Relaxed point defects in ZnSrO2 (P3121)

Each is one defect in a periodic cell, named by the atoms that it adds and removes. Nearby atoms may have rearranged, and its site needn't be the most stable one. Unless it was free, the lattice is the bulk crystal's, which may come from another functional.

One O vacancy (O35Sr18Zn18, charge +2), relaxed in r2SCAN:
71
Lattice="8.5211 4.9196 0 0 9.8393 0 0 0 13.0338" pbc="T T T"
Zn 4.451 7.87 0.027
O 3.493 9.523 0.526
O 6.447 4.509 0.737
O 0.808 4.196 0.974
Sr 7.448 6.735 1.006
Sr 4.811 11.571 0.973
Sr 1.76 6.559 1.128
O 7.247 11.373 1.35
O 4.24 6.586 1.532
Zn 5.098 4.966 2.161
Zn 2.589 9.526 2.16
Zn 7.904 9.849 2.275
O 4.302 3.329 2.782
O 7.173 8.238 2.914
O 1.363 8.349 2.877
Sr 7.464 13.063 3.265
Sr 1.92 3.437 3.364
Sr 4.844 8.006 3.494
O 3.687 10.273 3.531
O 6.37 5.426 3.642
O 0.713 5.503 3.646
Zn 7.44 6.845 4.348
Zn 4.534 11.845 4.274
Zn 1.665 6.99 4.377
O 0.684 2.076 4.981
O 6.267 11.856 5.09
O 3.4 6.905 5.173
Sr 1.99 9.889 5.402
Sr 4.833 4.925 5.527
Sr 7.647 9.84 5.54
O 3.423 2.911 5.675
O 6.299 7.759 5.756
O 0.613 7.892 5.79
Zn 1.686 2.911 6.502
Zn 7.38 12.757 6.511
Zn 4.561 7.848 6.567
O 3.652 9.393 7.181
O 0.846 4.416 7.325
O 6.447 4.367 7.332
Sr 4.716 11.581 7.549
Sr 1.902 6.643 7.551
Sr 7.502 6.58 7.643
O 1.427 1.479 7.874
O 7.157 11.324 7.92
O 4.345 6.495 7.995
Zn 2.334 9.786 8.596
Zn 5.143 4.933 8.741
Zn 8.016 9.835 8.742
O 4.23 3.401 9.411
O 7.205 8.25 9.449
O 1.473 8.277 9.442
Sr 1.808 3.166 9.663
Sr 7.528 13.039 9.719
Sr 4.742 8.161 9.814
O 3.617 10.344 10.038
O 0.764 5.307 10.243
O 6.5 5.409 10.158
Zn 1.719 6.834 10.839
Zn 4.514 11.836 10.794
Zn 7.354 6.952 10.916
O 3.46 6.948 11.614
O 6.234 11.965 11.63
Sr 1.918 9.717 11.705
O 0.527 1.906 11.868
Sr 4.814 4.905 11.896
Sr 7.61 9.97 12.035
O 3.438 2.876 12.272
O 0.613 7.707 12.288
O 6.23 7.93 12.305
Zn 1.708 3.11 12.824
Zn 7.403 12.893 13.008

One O vacancy (O35Sr18Zn18), relaxed in r2SCAN:
71
Lattice="8.5211 4.9196 0 0 9.8393 0 0 0 13.0338" pbc="T T T"
Zn 1.717 2.488 0.327
O 6.429 4.429 0.683
O 3.625 9.355 0.747
O 0.85 4.185 0.89
Sr 1.79 6.592 1.139
Sr 7.42 6.648 1.093
Sr 4.785 11.531 1.091
O 4.251 6.435 1.373
O 7.274 11.37 1.395
Zn 2.131 10.15 1.988
Zn 5.156 4.946 2.164
Zn 7.994 9.778 2.204
O 4.358 3.399 2.904
O 6.956 8.349 2.914
O 1.538 8.422 2.879
Sr 4.48 8.249 3.109
Sr 7.583 13.057 3.249
Sr 1.967 3.351 3.38
O 3.532 10.486 3.491
O 6.527 5.413 3.556
O 0.762 5.483 3.611
Zn 1.682 7 4.338
Zn 7.328 6.98 4.324
Zn 4.546 11.858 4.348
O 3.464 6.961 5.032
O 0.592 2.142 5.072
O 6.305 11.886 5.07
Sr 1.931 9.929 5.304
Sr 4.892 4.979 5.429
Sr 7.614 9.832 5.441
O 3.45 2.979 5.751
O 0.592 7.891 5.755
O 6.326 7.766 5.858
Zn 4.527 7.891 6.466
Zn 7.36 12.738 6.539
Zn 1.699 2.979 6.56
O 3.566 9.401 7.129
O 0.782 4.526 7.191
O 6.447 4.401 7.313
Sr 1.884 6.672 7.541
Sr 7.58 6.587 7.621
Sr 4.636 11.595 7.628
O 4.307 6.503 7.93
O 1.503 1.601 7.992
O 7.096 11.339 7.965
Zn 2.313 9.808 8.62
Zn 5.102 4.943 8.708
Zn 8.047 9.819 8.692
O 1.407 8.303 9.403
O 4.271 3.403 9.507
O 7.282 8.223 9.458
Sr 4.827 8.127 9.762
Sr 7.479 13.039 9.769
Sr 1.841 3.111 9.977
O 3.675 10.299 10.031
O 0.818 5.326 10.158
O 6.409 5.408 10.161
Zn 1.715 6.866 10.795
Zn 7.394 6.859 10.933
Zn 4.533 11.784 10.894
O 3.485 6.997 11.511
O 6.3 11.818 11.619
O 0.583 1.829 11.791
Sr 2.049 9.671 11.832
Sr 4.715 4.873 11.94
Sr 7.748 9.839 12.029
O 3.374 2.774 12.319
O 0.637 7.693 12.275
O 6.299 7.865 12.296
Zn 4.51 7.844 12.994
Zn 7.4 12.793 13.001

One O vacancy (O35Sr18Zn18, charge +1, atomic moments summing to 0.5 μB), loosely relaxed in r2SCAN:
71
Lattice="8.5211 4.9196 0 0 9.8393 0 0 0 13.0338" pbc="T T T"
Zn 4.495 7.856 0.008
O 6.469 4.484 0.696
O 3.555 9.407 0.693
O 0.806 4.22 0.933
Sr 4.804 11.523 1.031
Sr 1.786 6.598 1.146
Sr 7.496 6.672 1.069
O 4.249 6.471 1.432
O 7.26 11.378 1.374
Zn 2.273 9.899 2.118
Zn 5.157 4.934 2.154
Zn 7.929 9.826 2.26
O 4.345 3.339 2.826
O 1.477 8.326 2.906
O 7.025 8.292 2.889
Sr 1.945 3.344 3.346
Sr 4.622 8.122 3.277
Sr 7.544 13.05 3.27
O 3.577 10.365 3.543
O 0.737 5.447 3.643
O 6.463 5.395 3.598
Zn 7.36 6.927 4.319
Zn 4.536 11.844 4.308
Zn 1.669 6.954 4.377
O 0.613 2.125 5.022
O 3.434 6.914 5.105
O 6.281 11.85 5.086
Sr 1.93 9.905 5.39
Sr 4.872 4.952 5.472
Sr 7.637 9.818 5.507
O 3.433 2.953 5.705
O 6.298 7.764 5.794
O 0.602 7.857 5.793
Zn 1.684 2.947 6.507
Zn 4.533 7.862 6.507
Zn 7.363 12.734 6.53
O 3.61 9.384 7.176
O 6.45 4.379 7.323
O 0.818 4.452 7.298
Sr 1.902 6.642 7.571
Sr 7.522 6.586 7.621
Sr 4.672 11.585 7.571
O 1.452 1.516 7.892
O 4.334 6.499 7.965
O 7.109 11.332 7.956
Zn 2.316 9.801 8.623
Zn 5.127 4.939 8.726
Zn 8.013 9.838 8.731
O 4.233 3.407 9.437
O 1.448 8.29 9.432
O 7.236 8.239 9.452
Sr 1.802 3.151 9.743
Sr 7.518 13.048 9.748
Sr 4.776 8.164 9.765
O 3.633 10.341 10.048
O 0.787 5.329 10.203
O 6.465 5.412 10.158
Zn 1.727 6.854 10.828
Zn 4.529 11.839 10.824
Zn 7.367 6.92 10.927
O 3.492 7.001 11.549
O 6.269 11.898 11.62
O 0.592 1.904 11.766
Sr 2.001 9.701 11.807
Sr 4.788 4.917 11.929
Sr 7.673 9.922 12.035
O 3.46 2.847 12.314
O 0.638 7.702 12.288
O 6.29 7.887 12.33
Zn 1.726 2.945 12.966
Zn 7.411 12.845 13.002

One O vacancy (O35Sr18Zn18, charge +2), relaxed in HSE06:
71
Lattice="8.5211 4.9196 0 0 9.8393 0 0 0 13.0338" pbc="T T T"
Zn 4.432 7.867 0.023
O 3.481 9.534 0.531
O 6.457 4.523 0.728
O 0.826 4.207 0.97
Sr 7.429 6.752 0.993
Sr 4.8 11.578 0.964
Sr 1.755 6.571 1.13
O 7.229 11.369 1.36
O 4.228 6.589 1.545
Zn 5.112 4.968 2.167
Zn 2.603 9.515 2.181
Zn 7.92 9.848 2.276
O 4.284 3.33 2.768
O 7.157 8.238 2.899
O 1.354 8.343 2.867
Sr 7.469 13.059 3.261
Sr 1.928 3.447 3.374
Sr 4.844 7.995 3.5
O 3.697 10.259 3.552
O 6.383 5.413 3.657
O 0.718 5.483 3.665
Zn 7.438 6.862 4.348
Zn 4.534 11.855 4.272
Zn 1.656 6.993 4.378
O 0.7 2.066 4.953
O 6.28 11.852 5.078
O 3.403 6.892 5.164
Sr 1.994 9.892 5.406
Sr 4.842 4.927 5.532
Sr 7.643 9.844 5.546
O 3.431 2.924 5.683
O 6.307 7.772 5.767
O 0.622 7.904 5.801
Zn 1.68 2.903 6.497
Zn 7.379 12.754 6.513
Zn 4.554 7.842 6.566
O 3.657 9.407 7.167
O 0.85 4.428 7.311
O 6.454 4.384 7.323
Sr 4.714 11.583 7.544
Sr 1.9 6.647 7.55
Sr 7.5 6.585 7.65
O 1.409 1.483 7.884
O 7.147 11.327 7.931
O 4.328 6.499 8.006
Zn 2.342 9.793 8.594
Zn 5.143 4.93 8.738
Zn 8.026 9.834 8.744
O 4.22 3.393 9.394
O 7.192 8.247 9.439
O 1.467 8.274 9.43
Sr 1.815 3.163 9.653
Sr 7.53 13.036 9.723
Sr 4.743 8.149 9.814
O 3.628 10.329 10.045
O 6.5 5.394 10.164
O 0.766 5.283 10.263
Zn 1.708 6.834 10.836
Zn 4.508 11.845 10.796
Zn 7.352 6.953 10.914
O 3.465 6.93 11.596
O 6.243 11.944 11.618
Sr 1.927 9.712 11.703
O 0.533 1.892 11.868
Sr 4.821 4.901 11.889
Sr 7.609 9.965 12.039
O 3.45 2.901 12.28
O 0.619 7.717 12.297
O 6.226 7.932 12.311
Zn 1.707 3.117 12.803
Zn 7.395 12.878 13.008

One O vacancy (O35Sr18Zn18, charge +1, atomic moments summing to 0.4 μB), relaxed in HSE06:
71
Lattice="8.5211 4.9196 0 0 9.8393 0 0 0 13.0338" pbc="T T T"
Zn 4.489 7.848 0.001
O 6.476 4.502 0.692
O 3.558 9.418 0.674
O 0.818 4.234 0.922
Sr 4.791 11.529 1.033
Sr 1.782 6.602 1.144
Sr 7.482 6.692 1.061
O 4.237 6.472 1.438
O 7.242 11.376 1.385
Zn 2.295 9.878 2.129
Zn 5.162 4.936 2.16
Zn 7.942 9.822 2.26
O 4.328 3.34 2.817
O 1.458 8.316 2.898
O 7.01 8.291 2.878
Sr 1.946 3.351 3.348
Sr 4.618 8.118 3.275
Sr 7.537 13.044 3.271
O 6.47 5.385 3.611
O 3.586 10.356 3.56
O 0.741 5.432 3.66
Zn 7.359 6.937 4.32
Zn 4.538 11.853 4.311
Zn 1.665 6.957 4.38
O 0.628 2.113 5.006
O 3.442 6.904 5.097
O 6.294 11.845 5.079
Sr 1.937 9.904 5.392
Sr 4.874 4.951 5.473
Sr 7.639 9.824 5.512
O 3.441 2.963 5.714
O 6.312 7.778 5.807
O 0.613 7.871 5.802
Zn 1.682 2.943 6.507
Zn 4.533 7.857 6.507
Zn 7.365 12.733 6.532
O 3.619 9.399 7.161
O 6.454 4.394 7.311
O 0.823 4.466 7.289
Sr 1.899 6.649 7.568
Sr 7.519 6.592 7.624
Sr 4.671 11.588 7.572
O 1.436 1.517 7.9
O 4.32 6.5 7.973
O 7.1 11.336 7.965
Zn 2.326 9.803 8.618
Zn 5.128 4.933 8.726
Zn 8.022 9.84 8.734
O 4.22 3.397 9.428
O 7.22 8.239 9.441
O 1.438 8.288 9.419
Sr 1.803 3.145 9.737
Sr 7.517 13.043 9.747
Sr 4.771 8.155 9.765
O 3.641 10.324 10.056
O 0.79 5.314 10.222
O 6.465 5.392 10.168
Zn 1.717 6.861 10.829
Zn 4.527 11.839 10.828
Zn 7.364 6.92 10.92
O 3.497 6.985 11.535
O 6.28 11.882 11.611
O 0.601 1.895 11.751
Sr 2.005 9.704 11.801
Sr 4.792 4.917 11.93
Sr 7.674 9.917 12.041
O 3.473 2.86 12.326
O 0.64 7.719 12.299
O 6.295 7.893 12.333
Zn 1.725 2.944 12.955
Zn 7.399 12.838 13.007

One O vacancy (O35Sr18Zn18), relaxed in HSE06:
71
Lattice="8.5211 4.9196 0 0 9.8393 0 0 0 13.0338" pbc="T T T"
Zn 1.72 2.518 0.301
O 6.437 4.454 0.666
O 3.632 9.364 0.733
O 0.84 4.21 0.876
Sr 1.779 6.595 1.144
Sr 7.418 6.662 1.093
Sr 4.771 11.537 1.085
O 4.24 6.431 1.375
O 7.249 11.379 1.407
Zn 2.147 10.132 2.001
Zn 5.169 4.944 2.163
Zn 7.991 9.784 2.205
O 4.342 3.399 2.892
O 6.943 8.349 2.907
O 1.522 8.407 2.876
Sr 4.476 8.243 3.102
Sr 7.578 13.053 3.256
Sr 1.964 3.352 3.385
O 3.543 10.469 3.517
O 6.532 5.404 3.568
O 0.767 5.467 3.619
Zn 1.681 6.998 4.343
Zn 7.324 6.988 4.326
Zn 4.544 11.873 4.35
O 3.476 6.949 5.02
O 0.603 2.131 5.06
O 6.314 11.872 5.062
Sr 1.936 9.924 5.311
Sr 4.897 4.978 5.431
Sr 7.623 9.83 5.442
O 3.453 2.991 5.763
O 0.604 7.898 5.766
O 6.339 7.776 5.876
Zn 4.527 7.876 6.469
Zn 7.36 12.728 6.537
Zn 1.691 2.976 6.563
O 3.58 9.411 7.115
O 0.785 4.542 7.184
O 6.456 4.409 7.301
Sr 1.881 6.679 7.546
Sr 7.573 6.594 7.63
Sr 4.636 11.594 7.628
O 4.294 6.499 7.944
O 1.486 1.601 8.002
O 7.083 11.342 7.979
Zn 2.326 9.809 8.615
Zn 5.111 4.934 8.709
Zn 8.054 9.823 8.697
O 1.396 8.307 9.393
O 4.259 3.392 9.493
O 7.265 8.225 9.451
Sr 4.822 8.116 9.763
Sr 7.48 13.036 9.764
Sr 1.841 3.106 9.974
O 3.683 10.279 10.041
O 0.824 5.315 10.174
O 6.413 5.39 10.172
Zn 1.704 6.879 10.795
Zn 7.388 6.862 10.931
Zn 4.538 11.783 10.887
O 3.49 6.983 11.494
O 6.313 11.81 11.607
O 0.592 1.824 11.769
Sr 2.049 9.676 11.834
Sr 4.721 4.871 11.933
Sr 7.746 9.842 12.031
O 3.398 2.787 12.316
O 0.644 7.706 12.29
O 6.305 7.87 12.305
Zn 4.502 7.835 12.988
Zn 7.391 12.79 13.002
